Relaxed structures from a DFT study of the Σ3 (331)/(5 5 11)[1-10] asymmetric tilt grain boundary in fcc Cu

They can include metastable forms and reference structures, such as a clean host or a free molecule. Learned potentials proposed many of the starting structures, and made any amorphous part.

One form of the boundary (Cu102), relaxed in r2SCAN:
102
Lattice="2.5284 0 0 -1.2642 16.5314 0.0098 0 -7.5586 28.1532" pbc="T T T"
Cu 0.632 1.002 0.397
Cu 1.896 6.521 0.377
Cu 0.632 12.054 0.458
Cu 1.896 3.022 1.185
Cu 0.632 8.561 1.232
Cu -0.632 14.084 1.275
Cu 0.632 5.064 1.988
Cu 1.896 -0.443 2.085
Cu -0.632 10.61 2.083
Cu 1.896 7.092 2.834
Cu 0.632 1.558 2.855
Cu 0.632 12.665 2.93
Cu 1.896 3.602 3.604
Cu 0.632 9.131 3.685
Cu -0.632 14.703 3.783
Cu 0.632 5.604 4.437
Cu -0.632 11.193 4.533
Cu 1.896 0.154 4.62
Cu 0.632 2.179 5.252
Cu -0.632 7.609 5.28
Cu 0.632 13.294 5.402
Cu 1.896 4.12 6.061
Cu 0.632 9.629 6.114
Cu 0.632 -1.051 6.445
Cu 0.632 6.08 6.895
Cu -0.632 11.661 6.942
Cu 1.896 1.426 7.222
Cu -0.632 8.069 7.723
Cu 0.632 13.688 7.796
Cu 0.632 3.623 8.122
Cu 0.632 10.068 8.546
Cu 1.896 -0.541 8.668
Cu 1.896 5.726 9.004
Cu -0.632 12.064 9.361
Cu 0.632 1.54 9.46
Cu 0.632 7.785 9.86
Cu 1.896 -2.503 10.202
Cu 1.896 3.599 10.327
Cu -0.632 9.821 10.696
Cu 0.632 -0.492 10.901
Cu 0.632 5.642 11.195
Cu 0.632 11.848 11.516
Cu 1.896 1.519 11.7
Cu -0.632 7.673 12.048
Cu 0.632 -2.642 12.335
Cu 0.632 3.533 12.545
Cu 0.632 9.701 12.879
Cu 1.896 -0.603 13.092
Cu -0.632 5.551 13.402
Cu -0.632 11.738 13.673
Cu 0.632 1.419 13.909
Cu 0.632 7.57 14.248
Cu 1.896 -2.748 14.484
Cu 1.896 3.438 14.756
Cu -0.632 9.592 15.066
Cu 0.632 -0.712 15.279
Cu 0.632 5.456 15.613
Cu 0.632 11.631 15.822
Cu 1.896 1.316 16.11
Cu -0.632 7.47 16.457
Cu 0.632 -2.859 16.642
Cu 0.632 3.347 16.962
Cu 0.632 9.481 17.257
Cu 1.896 -0.831 17.461
Cu -0.632 5.391 17.831
Cu -0.632 11.493 17.955
Cu 0.632 1.204 18.298
Cu 0.632 7.45 18.698
Cu 1.896 -3.074 18.796
Cu -0.632 3.264 19.154
Cu -0.632 9.531 19.49
Cu 0.632 -1.079 19.612
Cu 0.632 5.367 20.036
Cu 0.632 -4.699 20.362
Cu 1.896 0.92 20.434
Cu -0.632 7.563 20.936
Cu 1.896 -2.671 21.216
Cu 0.632 2.909 21.263
Cu 0.632 10.04 21.713
Cu 0.632 -0.64 22.044
Cu -0.632 4.869 22.096
Cu 0.632 -4.305 22.756
Cu 1.896 1.38 22.878
Cu 0.632 6.811 22.905
Cu -0.632 8.835 23.537
Cu 1.896 -2.204 23.625
Cu 0.632 3.385 23.72
Cu 1.896 -5.713 24.374
Cu 0.632 -0.141 24.473
Cu -0.632 5.387 24.554
Cu 0.632 -3.676 25.227
Cu -0.632 1.897 25.323
Cu 0.632 7.431 25.303
Cu 1.896 -1.621 26.075
Cu -0.632 9.432 26.072
Cu 0.632 3.926 26.169
Cu 1.896 -5.095 26.883
Cu 0.632 0.428 26.926
Cu -0.632 5.967 26.973
Cu 0.632 -3.065 27.7
Cu -0.632 2.469 27.781
Cu 0.632 7.987 27.761
